Relaxed structures from a DFT study of interstitial C at the Lomer edge dislocation in Si (Fd-3m)

They can include metastable forms and reference structures, such as a clean host or a free molecule. Learned potentials proposed many of the starting structures, and made any amorphous part.

The defect in the dipole's cell (CSi560, charge -2), relaxed in r2SCAN:
561
Lattice="19.118 -19.3038 -1.9265 19.1181 19.3038 1.9234 0 0 15.3992" pbc="T T T"
Si 21.335 -15.738 0.046
Si 15.904 -11.674 -0.003
Si 19.66 -11.691 0.006
Si 23.494 -11.694 0.004
Si 12.149 -11.58 -0.006
Si 10.214 -10.311 -0.003
Si 14.056 -10.291 -0.003
Si 17.789 -10.303 0
Si 21.575 -10.305 0.002
Si 25.465 -10.342 0.001
Si 8.268 -6.471 -0.002
Si 12.108 -6.463 -0.002
Si 15.82 -6.297 -0.001
Si 19.524 -6.181 -0.001
Si 23.385 -6.153 -0.002
Si 27.316 -6.047 -0.004
Si 31.227 -6.043 -0.002
Si 10.185 -5.23 -0.002
Si 6.482 -5.018 -0.001
Si 13.89 -5.011 -0.001
Si 17.572 -4.801 -0.001
Si 21.385 -4.791 -0.001
Si 33.287 -4.762 0.001
Si 25.268 -4.731 -0.002
Si 29.248 -4.593 -0.003
Si 8.984 -1.232 -0.001
Si 11.371 -1.227 -0.001
Si 34.976 -1.048 -0.026
C 31.368 -0.854 0.013
Si 14.973 -0.753 -0.002
Si 5.367 -0.735 0
Si 18.835 -0.701 -0.002
Si 22.691 -0.669 -0.002
Si 1.4 -0.607 -0.001
Si 26.597 -0.571 -0.004
Si 19.35 -17.039 0.087
Si 17.503 -15.678 0.088
Si 33.003 0.032 0.55
Si 31.366 -1.851 1.706
Si 31.107 2.257 1.808
Si 33.014 3.584 1.849
Si 18.861 -18.542 1.889
Si 23.447 -13.074 1.946
Si 15.826 -12.983 1.925
Si 10.201 -9.023 1.92
Si 14.049 -9.004 1.921
Si 17.782 -8.967 1.925
Si 21.56 -8.924 1.929
Si 25.449 -8.915 1.929
Si 29.298 -8.925 1.924
Si 8.267 -7.753 1.922
Si 12.123 -7.742 1.921
Si 15.889 -7.61 1.924
Si 19.626 -7.544 1.925
Si 23.474 -7.545 1.927
Si 27.366 -7.474 1.928
Si 10.178 -3.982 1.923
Si 6.561 -3.711 1.923
Si 13.794 -3.708 1.923
Si 17.378 -3.446 1.924
Si 21.194 -3.423 1.924
Si 33.291 -3.351 1.917
Si 25.12 -3.339 1.926
Si 29.209 -3.139 1.918
Si 8.487 -2.467 1.923
Si 11.868 -2.467 1.922
Si 4.957 -2.085 1.92
Si 15.395 -2.087 1.923
Si 19.189 -2.042 1.924
Si 23.034 -2.016 1.924
Si 27.002 -1.908 1.922
Si 7.953 1.908 1.924
Si 12.452 1.907 1.924
Si 16.448 2.037 1.924
Si 3.968 2.054 1.928
Si 20.307 2.067 1.923
Si 24.115 2.103 1.922
Si 34.779 2.108 1.879
Si 27.668 2.448 1.894
Si 10.206 3.121 1.924
Si 6.07 3.363 1.925
Si 14.348 3.354 1.924
Si 18.294 3.446 1.923
Si 22.127 3.464 1.923
Si 25.741 3.703 1.913
Si 29.444 3.867 1.872
Si 8.263 7.495 1.926
Si 12.129 7.492 1.924
Si 16.033 7.58 1.924
Si 19.877 7.573 1.923
Si 23.62 7.622 1.921
Si 27.401 7.725 1.917
Si 10.193 8.933 1.925
Si 14.052 8.943 1.924
Si 17.95 8.968 1.924
Si 21.728 8.987 1.922
Si 25.473 8.997 1.921
Si 23.666 13.006 1.922
Si 16.079 13.139 1.926
Si 19.953 13.122 1.922
Si 18.078 14.502 1.926
Si 21.905 14.502 1.923
Si 17.655 -14.367 1.99
Si 21.463 -14.407 1.968
Si 19.596 -13.021 1.956
Si 35.4 -2.128 1.98
Si 31.958 -0.551 3.691
Si 19.205 -17.223 3.838
Si 17.408 -15.804 3.849
Si 21.231 -15.836 3.847
Si 15.886 -11.667 3.848
Si 12.148 -11.596 3.826
Si 14.043 -10.287 3.848
Si 8.269 -6.477 3.85
Si 12.105 -6.465 3.846
Si 15.817 -6.296 3.849
Si 23.39 -6.145 3.85
Si 10.184 -5.231 3.847
Si 6.483 -5.021 3.847
Si 13.887 -5.011 3.848
Si 17.571 -4.801 3.849
Si 21.386 -4.79 3.85
Si 33.235 -4.743 3.844
Si 8.997 -1.236 3.848
Si 11.38 -1.231 3.848
Si 5.402 -0.754 3.847
Si 14.978 -0.753 3.849
Si 1.528 -0.683 3.844
Si 18.845 -0.699 3.849
Si 22.715 -0.662 3.849
Si 35.888 -0.661 3.809
Si 26.658 -0.544 3.845
Si 7.543 0.556 3.847
Si 12.843 0.557 3.849
Si 3.603 0.689 3.845
Si 16.784 0.686 3.848
Si 20.654 0.724 3.849
Si 24.527 0.769 3.849
Si 34.111 0.79 3.772
Si 28.14 1.229 3.833
Si 30.523 1.235 3.835
Si 10.203 4.583 3.85
Si 14.22 4.751 3.849
Si 18.113 4.816 3.848
Si 21.934 4.821 3.847
Si 33.067 4.94 3.785
Si 25.631 5.008 3.836
Si 29.371 5.159 3.794
Si 12.161 6.048 3.85
Si 16.112 6.18 3.849
Si 19.979 6.204 3.848
Si 23.699 6.302 3.843
Si 27.447 6.419 3.822
Si 31.283 6.412 3.82
Si 21.719 10.327 3.846
Si 25.46 10.29 3.844
Si 14.042 10.377 3.85
Si 19.87 11.75 3.847
Si 23.613 11.684 3.845
Si 18.227 15.888 3.839
Si 22.062 15.886 3.832
Si 20.235 17.301 3.833
Si 19.66 -11.677 3.873
Si 23.496 -11.687 3.866
Si 17.78 -10.302 3.85
Si 21.578 -10.297 3.863
Si 25.468 -10.337 3.86
Si 19.523 -6.179 3.85
Si 31.217 -6.056 3.862
Si 27.329 -6.03 3.854
Si 25.275 -4.726 3.851
Si 29.272 -4.576 3.852
Si 6.189 4.762 3.854
Si 8.246 6.05 3.852
Si 17.944 10.359 3.85
Si 16.019 11.743 3.851
Si 12.107 11.819 3.851
Si 35.558 -2.004 5.75
Si 31.564 -1.867 5.713
Si 34.558 2.093 5.744
Si 18.846 -18.569 5.768
Si 17.598 -14.459 5.772
Si 21.408 -14.469 5.772
Si 19.549 -13.074 5.774
Si 23.411 -13.11 5.773
Si 15.831 -12.981 5.773
Si 10.207 -9.043 5.774
Si 14.036 -9.001 5.773
Si 17.773 -8.966 5.775
Si 21.569 -8.903 5.774
Si 25.46 -8.9 5.778
Si 29.3 -8.925 5.78
Si 8.275 -7.765 5.772
Si 12.115 -7.741 5.773
Si 15.881 -7.61 5.774
Si 19.622 -7.544 5.775
Si 23.483 -7.532 5.775
Si 27.378 -7.463 5.78
Si 10.19 -3.986 5.773
Si 6.577 -3.718 5.773
Si 13.802 -3.709 5.773
Si 17.388 -3.444 5.773
Si 21.212 -3.419 5.773
Si 25.159 -3.326 5.773
Si 33.435 -3.334 5.758
Si 29.309 -3.1 5.764
Si 8.5 -2.471 5.773
Si 11.877 -2.468 5.773
Si 4.98 -2.092 5.772
Si 15.403 -2.087 5.773
Si 19.2 -2.041 5.773
Si 23.057 -2.011 5.773
Si 27.059 -1.888 5.771
Si 7.942 1.905 5.774
Si 12.449 1.906 5.774
Si 3.942 2.039 5.774
Si 16.446 2.037 5.774
Si 20.303 2.067 5.773
Si 24.105 2.105 5.773
Si 27.644 2.468 5.76
Si 31.032 2.463 5.759
Si 10.199 3.12 5.774
Si 6.05 3.357 5.774
Si 14.346 3.353 5.774
Si 18.292 3.446 5.774
Si 22.119 3.467 5.774
Si 25.718 3.713 5.767
Si 32.956 3.709 5.76
Si 29.341 3.976 5.762
Si 8.263 7.496 5.778
Si 12.13 7.493 5.776
Si 16.034 7.581 5.774
Si 19.879 7.573 5.773
Si 23.623 7.619 5.768
Si 27.408 7.712 5.75
Si 10.194 8.935 5.778
Si 14.054 8.944 5.775
Si 17.953 8.968 5.774
Si 21.731 8.986 5.77
Si 25.481 8.989 5.761
Si 29.335 8.984 5.76
Si 23.664 13.007 5.766
Si 19.953 13.123 5.769
Si 16.06 13.171 5.758
Si 18.082 14.512 5.766
Si 21.903 14.51 5.76
Si 19.205 -17.225 7.701
Si 17.407 -15.807 7.696
Si 21.231 -15.837 7.696
Si 15.881 -11.669 7.7
Si 19.662 -11.673 7.67
Si 23.496 -11.687 7.681
Si 12.149 -11.6 7.721
Si 14.04 -10.286 7.698
Si 17.777 -10.304 7.699
Si 21.579 -10.295 7.683
Si 25.468 -10.339 7.69
Si 8.275 -6.48 7.696
Si 12.11 -6.466 7.699
Si 15.822 -6.295 7.698
Si 19.529 -6.176 7.698
Si 23.401 -6.14 7.7
Si 27.353 -6.014 7.701
Si 31.262 -6.027 7.697
Si 10.188 -5.232 7.699
Si 6.491 -5.026 7.697
Si 13.891 -5.012 7.698
Si 17.576 -4.801 7.698
Si 21.394 -4.787 7.698
Si 25.291 -4.718 7.699
Si 33.321 -4.722 7.694
Si 29.312 -4.549 7.7
Si 8.999 -1.237 7.698
Si 11.383 -1.233 7.699
Si 5.405 -0.757 7.699
Si 14.98 -0.753 7.698
Si 1.532 -0.693 7.698
Si 18.847 -0.7 7.698
Si 22.719 -0.662 7.698
Si 35.902 -0.662 7.688
Si 26.667 -0.54 7.697
Si 31.974 -0.543 7.704
Si 7.543 0.553 7.698
Si 12.844 0.556 7.698
Si 3.601 0.682 7.699
Si 16.786 0.686 7.698
Si 20.656 0.724 7.698
Si 24.529 0.771 7.698
Si 34.109 0.783 7.698
Si 28.136 1.242 7.692
Si 30.52 1.242 7.688
Si 10.198 4.582 7.699
Si 6.177 4.755 7.698
Si 14.218 4.751 7.699
Si 18.11 4.817 7.698
Si 21.928 4.824 7.699
Si 25.621 5.016 7.695
Si 33.037 5.012 7.693
Si 29.33 5.224 7.694
Si 8.237 6.046 7.698
Si 12.159 6.047 7.699
Si 16.11 6.18 7.699
Si 19.975 6.208 7.7
Si 23.691 6.308 7.697
Si 27.409 6.461 7.696
Si 31.252 6.459 7.695
Si 21.724 10.325 7.695
Si 25.469 10.276 7.693
Si 14.047 10.382 7.699
Si 17.941 10.369 7.693
Si 23.62 11.678 7.691
Si 12.109 11.817 7.709
Si 16.018 11.762 7.689
Si 19.875 11.751 7.695
Si 18.277 15.881 7.692
Si 22.104 15.857 7.694
Si 20.295 17.269 7.692
Si 17.662 -14.353 9.542
Si 21.464 -14.408 9.575
Si 23.447 -13.076 9.599
Si 15.821 -12.985 9.625
Si 19.603 -13.014 9.586
Si 10.2 -9.021 9.627
Si 14.048 -9.003 9.625
Si 17.782 -8.966 9.622
Si 21.561 -8.923 9.617
Si 25.454 -8.911 9.618
Si 29.297 -8.927 9.613
Si 8.266 -7.751 9.626
Si 12.123 -7.742 9.625
Si 15.889 -7.61 9.623
Si 19.627 -7.544 9.621
Si 23.476 -7.545 9.618
Si 27.374 -7.466 9.619
Si 10.189 -3.985 9.624
Si 6.579 -3.719 9.622
Si 13.802 -3.709 9.623
Si 17.388 -3.445 9.623
Si 21.212 -3.42 9.623
Si 25.16 -3.326 9.624
Si 33.444 -3.341 9.632
Si 29.312 -3.096 9.637
Si 8.499 -2.471 9.623
Si 11.877 -2.468 9.624
Si 4.981 -2.093 9.625
Si 15.403 -2.088 9.623
Si 19.2 -2.042 9.623
Si 23.058 -2.012 9.623
Si 35.561 -2.01 9.622
Si 27.059 -1.886 9.625
Si 7.942 1.904 9.623
Si 12.449 1.906 9.623
Si 3.942 2.038 9.624
Si 16.446 2.036 9.623
Si 20.303 2.066 9.623
Si 24.104 2.105 9.622
Si 34.543 2.102 9.644
Si 27.641 2.47 9.624
Si 31.027 2.469 9.614
Si 10.199 3.119 9.623
Si 6.051 3.356 9.623
Si 14.346 3.352 9.623
Si 18.291 3.446 9.623
Si 22.119 3.466 9.623
Si 25.716 3.715 9.623
Si 32.945 3.72 9.632
Si 29.335 3.98 9.627
Si 8.259 7.491 9.622
Si 12.13 7.493 9.623
Si 16.034 7.583 9.623
Si 19.874 7.581 9.623
Si 23.621 7.621 9.625
Si 27.404 7.715 9.64
Si 10.189 8.926 9.622
Si 14.055 8.946 9.623
Si 17.946 8.98 9.624
Si 21.729 8.99 9.624
Si 25.477 8.995 9.631
Si 29.334 8.983 9.634
Si 23.678 12.995 9.619
Si 19.967 13.119 9.621
Si 16.095 13.155 9.623
Si 18.103 14.511 9.621
Si 21.923 14.495 9.62
Si 18.869 -18.545 9.651
Si 31.578 -1.874 9.69
Si 19.37 -17.043 11.452
Si 21.346 -15.737 11.498
Si 17.552 -15.647 11.45
Si 15.904 -11.672 11.55
Si 19.659 -11.691 11.541
Si 23.493 -11.695 11.54
Si 10.212 -10.309 11.55
Si 14.056 -10.29 11.55
Si 17.789 -10.302 11.546
Si 21.575 -10.305 11.543
Si 25.465 -10.343 11.542
Si 12.108 -6.463 11.549
Si 15.821 -6.296 11.548
Si 19.526 -6.18 11.547
Si 23.389 -6.152 11.544
Si 31.215 -6.06 11.529
Si 27.332 -6.028 11.546
Si 10.185 -5.23 11.55
Si 13.89 -5.011 11.549
Si 17.574 -4.802 11.547
Si 21.388 -4.791 11.546
Si 25.274 -4.73 11.543
Si 33.231 -4.748 11.543
Si 8.997 -1.236 11.548
Si 11.38 -1.232 11.549
Si 14.978 -0.753 11.547
Si 18.845 -0.7 11.548
Si 22.716 -0.663 11.548
Si 26.659 -0.543 11.55
Si 12.843 0.557 11.548
Si 16.784 0.686 11.547
Si 20.655 0.723 11.547
Si 24.527 0.77 11.546
Si 30.522 1.242 11.539
Si 10.203 4.582 11.547
Si 6.189 4.76 11.544
Si 14.221 4.751 11.547
Si 18.113 4.817 11.548
Si 21.932 4.824 11.547
Si 8.246 6.047 11.547
Si 12.162 6.047 11.547
Si 16.112 6.18 11.548
Si 19.977 6.208 11.546
Si 23.697 6.305 11.55
Si 21.718 10.33 11.55
Si 14.045 10.381 11.548
Si 12.106 11.814 11.535
Si 22.106 15.855 11.549
Si 12.147 -11.578 11.553
Si 8.267 -6.47 11.551
Si 6.48 -5.017 11.552
Si 29.28 -4.567 11.553
Si 5.404 -0.756 11.551
Si 1.533 -0.688 11.554
Si 35.894 -0.67 11.561
Si 7.544 0.556 11.55
Si 3.606 0.688 11.553
Si 34.132 0.793 11.607
Si 28.138 1.233 11.551
Si 33.064 4.929 11.618
Si 25.629 5.01 11.554
Si 29.367 5.164 11.595
Si 27.442 6.424 11.57
Si 31.285 6.41 11.576
Si 25.458 10.293 11.553
Si 17.939 10.371 11.554
Si 23.61 11.689 11.554
Si 16.015 11.762 11.558
Si 19.87 11.756 11.551
Si 18.28 15.878 11.552
Si 20.298 17.268 11.55
Si 31.956 -0.544 11.696
Si 35.377 -2.136 13.378
Si 19.005 -18.145 13.468
Si 17.656 -14.421 13.478
Si 21.455 -14.426 13.473
Si 23.44 -13.084 13.472
Si 15.851 -12.992 13.472
Si 19.584 -13.043 13.473
Si 10.202 -9.022 13.474
Si 14.05 -9.003 13.473
Si 17.784 -8.968 13.473
Si 21.561 -8.925 13.472
Si 25.449 -8.918 13.469
Si 29.298 -8.926 13.471
Si 8.268 -7.752 13.474
Si 12.124 -7.741 13.473
Si 15.891 -7.611 13.473
Si 19.627 -7.545 13.472
Si 23.474 -7.546 13.47
Si 27.365 -7.477 13.468
Si 10.178 -3.981 13.474
Si 6.558 -3.707 13.477
Si 13.795 -3.707 13.474
Si 17.381 -3.446 13.472
Si 21.199 -3.424 13.471
Si 33.282 -3.365 13.474
Si 25.129 -3.341 13.468
Si 29.247 -3.116 13.486
Si 8.486 -2.467 13.473
Si 11.869 -2.467 13.476
Si 4.954 -2.083 13.479
Si 15.397 -2.087 13.473
Si 19.191 -2.043 13.473
Si 23.04 -2.016 13.472
Si 27.016 -1.907 13.471
Si 7.956 1.907 13.474
Si 12.453 1.907 13.473
Si 16.448 2.037 13.472
Si 3.975 2.051 13.471
Si 20.307 2.067 13.472
Si 24.112 2.103 13.473
Si 34.848 2.159 13.46
Si 27.661 2.449 13.49
Si 10.207 3.12 13.473
Si 6.074 3.362 13.473
Si 14.349 3.353 13.473
Si 18.294 3.446 13.472
Si 22.125 3.466 13.472
Si 25.736 3.705 13.477
Si 29.426 3.883 13.523
Si 8.263 7.495 13.471
Si 12.13 7.492 13.472
Si 16.033 7.581 13.473
Si 19.877 7.574 13.472
Si 23.62 7.623 13.473
Si 27.401 7.726 13.478
Si 10.194 8.934 13.47
Si 14.053 8.944 13.472
Si 17.951 8.969 13.473
Si 21.728 8.989 13.472
Si 25.473 8.998 13.474
Si 23.661 13.012 13.48
Si 19.949 13.127 13.479
Si 16.059 13.17 13.491
Si 18.078 14.517 13.485
Si 21.9 14.514 13.486
Si 31.085 2.284 13.556
Si 33.024 3.567 13.562
Si 31.396 -1.826 13.73
Si 7.529 0.561 15.399
Si 12.839 0.557 15.398
Si 3.555 0.709 15.4
Si 16.779 0.686 15.397
Si 20.643 0.722 15.397
Si 24.498 0.761 15.397
Si 30.481 0.856 15.374
Si 35.753 1.087 15.366
Si 28.107 1.158 15.388
Si 10.204 4.584 15.398
Si 6.192 4.762 15.398
Si 14.221 4.751 15.398
Si 18.112 4.816 15.397
Si 21.932 4.821 15.397
Si 25.625 5.014 15.396
Si 33.058 4.987 15.4
Si 29.355 5.192 15.403
Si 12.162 6.048 15.398
Si 8.248 6.052 15.398
Si 16.112 6.18 15.398
Si 19.978 6.204 15.397
Si 23.694 6.306 15.396
Si 27.429 6.437 15.397
Si 31.268 6.44 15.395
Si 21.72 10.327 15.397
Si 25.46 10.29 15.397
Si 14.041 10.377 15.398
Si 17.943 10.36 15.397
Si 16.018 11.743 15.399
Si 19.87 11.75 15.398
Si 23.613 11.684 15.399
Si 12.106 11.819 15.397
Si 18.213 15.894 15.415
Si 22.057 15.888 15.414
Si 20.229 17.303 15.414
